Relaxed crystal structures

NaSrMnH6 (F-43m), relaxed in r2SCAN:
{"group": "F-43m", "cell": {"a": 7.4}, "sites": [["Na", "4a", 0, 0, 0], ["Sr", "4b", 0.5, 0.5, 0.5], ["Mn", "4c", 0.25, 0.25, 0.25], ["H", "24g", 0.0277, 0.25, 0.25]]}

Na7Sr8Mn8CoH48 (P1), relaxed in r2SCAN:
{"group": "P1", "cell": {"a": 10.511, "b": 10.529, "c": 10.311, "alpha": 119.33, "beta": 90.21, "gamma": 120.86}, "sites": [["Co", "1a", 0.0184, 0.9006, 0.926], ["Na", "1a", 0.5023, 0.0025, 0.0034], ["Na", "1a", 0.5023, -0.0091, 0.4933], ["Na", "1a", 0.0004, 0.0051, 0.4988], ["Na", "1a", 0.4971, 0.5024, 0.0017], ["Na", "1a", 0.0004, 0.5001, 0.0037], ["Na", "1a", 0.0007, 0.4992, 0.5004], ["Na", "1a", 0.4933, 0.4979, 0.4996], ["Sr", "1a", 0.2492, -0.0021, 0.2464], ["Sr", "1a", 0.2634, -0.0004, 0.7455], ["Sr", "1a", 0.7606, 0.0031, 0.767], ["Sr", "1a", 0.7541, 0.0016, 0.2443], ["Sr", "1a", 0.7497, 0.5094, 0.2574], ["Sr", "1a", 0.7433, 0.4783, 0.7443], ["Sr", "1a", 0.2508, 0.4963, 0.7507], ["Sr", "1a", 0.2414, 0.4899, 0.2445], ["Mn", "1a", 0.3742, 0.7498, 0.1252], ["Mn", "1a", 0.3585, 0.2406, 0.118], ["Mn", "1a", 0.8886, 0.7568, 0.6478], ["Mn", "1a", 0.8753, 0.2419, 0.625], ["Mn", "1a", 0.87, 0.2666, 0.1374], ["Mn", "1a", 0.8773, 0.7584, 0.1165], ["Mn", "1a", 0.3732, 0.2467, 0.6221], ["Mn", "1a", 0.3807, 0.7479, 0.6252], ["H", "1a", 0.7575, 0.2623, 0.2477], ["H", "1a", 0.2696, 0.7499, 0.7373], ["H", "1a", 0.2241, 0.0116, 0.0003], ["H", "1a", 0.7531, 0.0461, 0.0264], ["H", "1a", 0.4857, 0.7527, 0.0138], ["H", "1a", 0.4771, 0.2409, 0.0142], ["H", "1a", 0.4942, 0.9698, 0.7359], ["H", "1a", 0.4862, 0.9707, 0.2358], ["H", "1a", 0.2774, 0.271, 0.0116], ["H", "1a", 0.2632, 0.7508, 0.0132], ["H", "1a", 0.4874, 0.7521, 0.2385], ["H", "1a", 0.4726, 0.2376, 0.2249], ["H", "1a", 0.2613, 0.2446, 0.7328], ["H", "1a", 0.7733, 0.7523, 0.2331], ["H", "1a", 0.7635, 0.0202, 0.5116], ["H", "1a", 0.2575, 0.0248, 0.5087], ["H", "1a", 0.9905, 0.7687, 0.5276], ["H", "1a", 0.9864, 0.2488, 0.5133], ["H", "1a", 0.986, 0.9781, 0.2393], ["H", "1a", 1.0087, 0.9761, 0.7914], ["H", "1a", 0.7622, 0.2401, 0.5134], ["H", "1a", 0.7777, 0.7677, 0.5473], ["H", "1a", 1.0009, 0.7352, 0.7385], ["H", "1a", 0.9883, 0.2441, 0.7376], ["H", "1a", 0.2649, 0.7515, 0.2386], ["H", "1a", 0.7634, 0.239, 0.736], ["H", "1a", 0.7732, 0.537, 0.0149], ["H", "1a", 0.2608, 0.5284, 0.0142], ["H", "1a", 0.9789, 0.268, 0.0237], ["H", "1a", 0.988, 0.7694, -0.0023], ["H", "1a", 0.9846, 0.4642, 0.737], ["H", "1a", 0.9833, 0.4881, 0.2474], ["H", "1a", 0.7398, 0.7323, 0.0102], ["H", "1a", 0.7575, 0.2618, 0.0213], ["H", "1a", 0.9802, 0.2673, 0.2515], ["H", "1a", 0.9879, 0.7532, 0.2247], ["H", "1a", 0.8076, 0.7745, 0.7877], ["H", "1a", 0.2649, 0.2587, 0.2448], ["H", "1a", 0.2627, 0.5262, 0.5135], ["H", "1a", 0.7592, 0.5357, 0.5263], ["H", "1a", 0.4827, 0.25, 0.5085], ["H", "1a", 0.4892, 0.7454, 0.5108], ["H", "1a", 0.4812, 0.46, 0.2324], ["H", "1a", 0.485, 0.4684, 0.733], ["H", "1a", 0.2719, 0.7502, 0.5135], ["H", "1a", 0.2623, 0.2482, 0.5125], ["H", "1a", 0.485, 0.2483, 0.7358], ["H", "1a", 0.4903, 0.7461, 0.7373]]}

Na7Sr8Mn8PdH48 (P1), relaxed in r2SCAN:
{"group": "P1", "cell": {"a": 10.554, "b": 10.51, "c": 10.379, "alpha": 119.42, "beta": 90.23, "gamma": 120.54}, "sites": [["Pd", "1a", 0.0359, 0.9022, 0.9371], ["Na", "1a", 0.5003, 0.0036, 0.0069], ["Na", "1a", 0.5037, -0.0123, 0.4921], ["Na", "1a", 0.0034, 0.0112, 0.4914], ["Na", "1a", 0.4989, 0.5049, 0.0028], ["Na", "1a", 0, 0.5008, 0.0012], ["Na", "1a", 0.001, 0.4952, 0.4973], ["Na", "1a", 0.4834, 0.4935, 0.4964], ["Sr", "1a", 0.2546, 0.0016, 0.2509], ["Sr", "1a", 0.266, 0.0064, 0.7538], ["Sr", "1a", 0.7518, 0.0031, 0.7616], ["Sr", "1a", 0.7549, 0.0015, 0.2397], ["Sr", "1a", 0.7532, 0.509, 0.2512], ["Sr", "1a", 0.738, 0.4797, 0.7456], ["Sr", "1a", 0.2468, 0.4984, 0.7509], ["Sr", "1a", 0.2415, 0.4867, 0.2427], ["Mn", "1a", 0.3758, 0.7496, 0.1257], ["Mn", "1a", 0.374, 0.2523, 0.1274], ["Mn", "1a", 0.8762, 0.7497, 0.6384], ["Mn", "1a", 0.8721, 0.2427, 0.622], ["Mn", "1a", 0.8707, 0.264, 0.1313], ["Mn", "1a", 0.8809, 0.7594, 0.1178], ["Mn", "1a", 0.37, 0.2473, 0.6249], ["Mn", "1a", 0.3762, 0.7483, 0.6248], ["H", "1a", 0.76, 0.2615, 0.2421], ["H", "1a", 0.2659, 0.7501, 0.7353], ["H", "1a", 0.2525, 0.024, 0.0141], ["H", "1a", 0.7513, 0.0437, 0.0206], ["H", "1a", 0.4834, 0.7465, 0.0115], ["H", "1a", 0.4884, 0.25, 0.0198], ["H", "1a", 0.4896, 0.9701, 0.7375], ["H", "1a", 0.4883, 0.9711, 0.2371], ["H", "1a", 0.2868, 0.2754, 0.018], ["H", "1a", 0.2631, 0.7476, 0.0134], ["H", "1a", 0.4859, 0.7453, 0.2341], ["H", "1a", 0.4862, 0.2509, 0.2369], ["H", "1a", 0.2548, 0.2416, 0.7314], ["H", "1a", 0.773, 0.7526, 0.2296], ["H", "1a", 0.763, 0.0215, 0.5072], ["H", "1a", 0.2579, 0.0255, 0.5115], ["H", "1a", 0.998, 0.7677, 0.5387], ["H", "1a", 0.9834, 0.2483, 0.5125], ["H", "1a", 0.9887, 0.9787, 0.2409], ["H", "1a", 0.9954, 0.9605, 0.814], ["H", "1a", 0.7623, 0.2428, 0.5094], ["H", "1a", 0.8059, 0.7958, 0.5371], ["H", "1a", 0.9792, 0.7241, 0.7359], ["H", "1a", 0.9839, 0.2397, 0.7305], ["H", "1a", 0.2658, 0.7479, 0.2375], ["H", "1a", 0.7602, 0.2384, 0.7318], ["H", "1a", 0.776, 0.5377, 0.0151], ["H", "1a", 0.2627, 0.5289, 0.0154], ["H", "1a", 0.9781, 0.2653, 0.0169], ["H", "1a", 0.9957, 0.7575, 0.0032], ["H", "1a", 0.9836, 0.4649, 0.735], ["H", "1a", 0.9838, 0.4854, 0.2429], ["H", "1a", 0.7482, 0.7351, 0.0074], ["H", "1a", 0.7594, 0.262, 0.0181], ["H", "1a", 0.9789, 0.2629, 0.2445], ["H", "1a", 0.9897, 0.757, 0.2299], ["H", "1a", 0.7262, 0.7073, 0.6971], ["H", "1a", 0.2772, 0.2659, 0.2504], ["H", "1a", 0.2601, 0.5269, 0.515], ["H", "1a", 0.7744, 0.5282, 0.5132], ["H", "1a", 0.4809, 0.2522, 0.5136], ["H", "1a", 0.4872, 0.7471, 0.5142], ["H", "1a", 0.4916, 0.4726, 0.24], ["H", "1a", 0.4789, 0.4685, 0.7358], ["H", "1a", 0.2675, 0.7517, 0.514], ["H", "1a", 0.261, 0.2477, 0.5132], ["H", "1a", 0.482, 0.2501, 0.7385], ["H", "1a", 0.4835, 0.747, 0.7389]]}

Na7Sr8Mn8PdH48 (P1), relaxed in HSE06:
{"group": "P1", "cell": {"a": 10.578, "b": 10.534, "c": 10.426, "alpha": 119.48, "beta": 90.31, "gamma": 120.35}, "sites": [["Pd", "1a", 0.0391, 0.894, 0.9296], ["Na", "1a", 0.5012, 0.0037, 0.0076], ["Na", "1a", 0.5002, -0.0105, 0.4919], ["Na", "1a", 0.0017, 0.0137, 0.4922], ["Na", "1a", 0.4983, 0.5062, 0.0035], ["Na", "1a", 0.001, 0.5049, 0.0064], ["Na", "1a", 0.0013, 0.4905, 0.4945], ["Na", "1a", 0.4781, 0.4896, 0.4944], ["Sr", "1a", 0.2522, 0.0028, 0.2518], ["Sr", "1a", 0.2699, 0.0098, 0.7552], ["Sr", "1a", 0.7507, 0.0055, 0.762], ["Sr", "1a", 0.7553, -0.0009, 0.2372], ["Sr", "1a", 0.7515, 0.5045, 0.2466], ["Sr", "1a", 0.738, 0.4795, 0.7457], ["Sr", "1a", 0.2472, 0.4979, 0.7498], ["Sr", "1a", 0.2407, 0.4867, 0.2426], ["Mn", "1a", 0.3751, 0.75, 0.1253], ["Mn", "1a", 0.3781, 0.2553, 0.1287], ["Mn", "1a", 0.8757, 0.747, 0.6332], ["Mn", "1a", 0.8716, 0.2427, 0.6213], ["Mn", "1a", 0.8705, 0.2619, 0.1301], ["Mn", "1a", 0.8781, 0.7546, 0.1196], ["Mn", "1a", 0.37, 0.2481, 0.6252], ["Mn", "1a", 0.3762, 0.7484, 0.6244], ["H", "1a", 0.7608, 0.2595, 0.2416], ["H", "1a", 0.2665, 0.7515, 0.7363], ["H", "1a", 0.2565, 0.0273, 0.0154], ["H", "1a", 0.7521, 0.0415, 0.019], ["H", "1a", 0.4829, 0.7486, 0.0116], ["H", "1a", 0.4899, 0.2499, 0.0187], ["H", "1a", 0.4902, 0.9694, 0.7359], ["H", "1a", 0.487, 0.9716, 0.2361], ["H", "1a", 0.289, 0.2806, 0.0234], ["H", "1a", 0.2645, 0.7527, 0.0157], ["H", "1a", 0.4845, 0.7449, 0.234], ["H", "1a", 0.4855, 0.2478, 0.2374], ["H", "1a", 0.2574, 0.2451, 0.7342], ["H", "1a", 0.7696, 0.7486, 0.2299], ["H", "1a", 0.7617, 0.0213, 0.5086], ["H", "1a", 0.2599, 0.0264, 0.5125], ["H", "1a", 1.0014, 0.7676, 0.538], ["H", "1a", 0.9839, 0.2488, 0.5124], ["H", "1a", 0.9837, 0.9742, 0.2407], ["H", "1a", 0.999, 0.9565, 0.8152], ["H", "1a", 0.7614, 0.245, 0.5113], ["H", "1a", 0.8117, 0.8058, 0.5404], ["H", "1a", 0.9765, 0.7182, 0.7347], ["H", "1a", 0.9814, 0.2384, 0.7306], ["H", "1a", 0.2672, 0.751, 0.2381], ["H", "1a", 0.7592, 0.238, 0.73], ["H", "1a", 0.7757, 0.533, 0.0126], ["H", "1a", 0.261, 0.5284, 0.0144], ["H", "1a", 0.9782, 0.2657, 0.0162], ["H", "1a", 0.9948, 0.7591, 0.0062], ["H", "1a", 0.981, 0.4647, 0.7364], ["H", "1a", 0.9827, 0.4831, 0.243], ["H", "1a", 0.7489, 0.7359, 0.0101], ["H", "1a", 0.7607, 0.2616, 0.0171], ["H", "1a", 0.9785, 0.2614, 0.2439], ["H", "1a", 0.9899, 0.7537, 0.2305], ["H", "1a", 0.725, 0.7053, 0.691], ["H", "1a", 0.2777, 0.267, 0.2478], ["H", "1a", 0.2614, 0.5274, 0.5145], ["H", "1a", 0.7739, 0.5236, 0.507], ["H", "1a", 0.4801, 0.25, 0.5136], ["H", "1a", 0.4878, 0.7469, 0.5143], ["H", "1a", 0.4945, 0.4755, 0.2426], ["H", "1a", 0.4785, 0.4692, 0.737], ["H", "1a", 0.2673, 0.7528, 0.5149], ["H", "1a", 0.2598, 0.2483, 0.5142], ["H", "1a", 0.4825, 0.2508, 0.7379], ["H", "1a", 0.4858, 0.7459, 0.7349]]}

Na7Sr8Mn8FeH48 (P1), relaxed in r2SCAN:
{"group": "P1", "cell": {"a": 10.396, "b": 10.502, "c": 10.533, "alpha": 120.61, "beta": 91.14, "gamma": 119.54}, "sites": [["Fe", "1a", 0.0492, 1.0473, 0.9418], ["Na", "1a", 0.4977, -0.0057, -0.0008], ["Na", "1a", 0.5075, 0.0141, 0.495], ["Na", "1a", -0.003, 0.0001, 0.5035], ["Na", "1a", 0.4954, 0.4989, 0.0006], ["Na", "1a", -0.0059, 0.5007, 0.0051], ["Na", "1a", -0.0001, 0.4956, 0.501], ["Na", "1a", 0.4922, 0.4929, 0.496], ["Sr", "1a", 0.2375, -0.0041, 0.2404], ["Sr", "1a", 0.263, -0.0015, 0.7295], ["Sr", "1a", 0.75, 0.0089, 0.7514], ["Sr", "1a", 0.7545, -0.004, 0.2453], ["Sr", "1a", 0.7413, 0.4945, 0.2578], ["Sr", "1a", 0.7635, 0.5203, 0.7601], ["Sr", "1a", 0.2523, 0.5009, 0.7485], ["Sr", "1a", 0.2504, 0.5074, 0.252], ["Mn", "1a", 0.3729, 0.7525, 0.1247], ["Mn", "1a", 0.3444, 0.2354, 0.1084], ["Mn", "1a", 0.8995, 0.7806, 0.6513], ["Mn", "1a", 0.8764, 0.2542, 0.6263], ["Mn", "1a", 0.8767, 0.2391, 0.1228], ["Mn", "1a", 0.865, 0.7361, 0.133], ["Mn", "1a", 0.3809, 0.2561, 0.62], ["Mn", "1a", 0.3789, 0.749, 0.6243], ["H", "1a", 0.7702, 0.2547, 0.2338], ["H", "1a", 0.2714, 0.752, 0.7367], ["H", "1a", 0.2002, 0.0133, -0.0074], ["H", "1a", 0.7405, 0.0197, 0.0154], ["H", "1a", 0.4826, 0.7474, 0.0148], ["H", "1a", 0.4614, 0.2351, 0.0044], ["H", "1a", 0.492, 0.973, 0.7368], ["H", "1a", 0.4864, 0.9766, 0.2369], ["H", "1a", 0.2454, 0.2567, 0.0056], ["H", "1a", 0.2613, 0.7529, 0.0122], ["H", "1a", 0.4852, 0.7562, 0.2408], ["H", "1a", 0.4548, 0.2201, 0.2061], ["H", "1a", 0.2731, 0.2554, 0.7316], ["H", "1a", 0.7558, 0.7402, 0.2428], ["H", "1a", 0.7585, 0.0298, 0.5141], ["H", "1a", 0.2675, 0.0317, 0.5062], ["H", "1a", 0.9793, 0.7493, 0.515], ["H", "1a", 0.986, 0.2495, 0.5164], ["H", "1a", 0.9778, 0.9602, 0.2505], ["H", "1a", 1.0245, 1.0044, 0.7486], ["H", "1a", 0.7649, 0.2555, 0.5144], ["H", "1a", 0.7753, 0.7738, 0.5423], ["H", "1a", 1.0043, 0.7387, 0.717], ["H", "1a", 0.9869, 0.2548, 0.7412], ["H", "1a", 0.2633, 0.7563, 0.2343], ["H", "1a", 0.7675, 0.2592, 0.7365], ["H", "1a", 0.7508, 0.5124, 0.0206], ["H", "1a", 0.2561, 0.528, 0.0134], ["H", "1a", 0.9866, 0.2082, 0.0079], ["H", "1a", 0.9753, 0.732, 0.0239], ["H", "1a", 0.9905, 0.4781, 0.7403], ["H", "1a", 0.9871, 0.463, 0.2275], ["H", "1a", 0.7468, 0.7295, 0.0204], ["H", "1a", 0.7711, 0.25, 0.0154], ["H", "1a", 0.986, 0.2563, 0.2521], ["H", "1a", 0.9782, 0.7393, 0.2471], ["H", "1a", 0.8438, 0.8309, 0.8085], ["H", "1a", 0.2563, 0.255, 0.2362], ["H", "1a", 0.2648, 0.5268, 0.5138], ["H", "1a", 0.763, 0.5581, 0.5417], ["H", "1a", 0.4887, 0.2562, 0.5085], ["H", "1a", 0.4863, 0.7414, 0.5117], ["H", "1a", 0.4749, 0.4582, 0.23], ["H", "1a", 0.4915, 0.4803, 0.7347], ["H", "1a", 0.2607, 0.7404, 0.509], ["H", "1a", 0.2623, 0.2523, 0.5107], ["H", "1a", 0.4956, 0.2575, 0.7314], ["H", "1a", 0.4919, 0.7474, 0.7335]]}
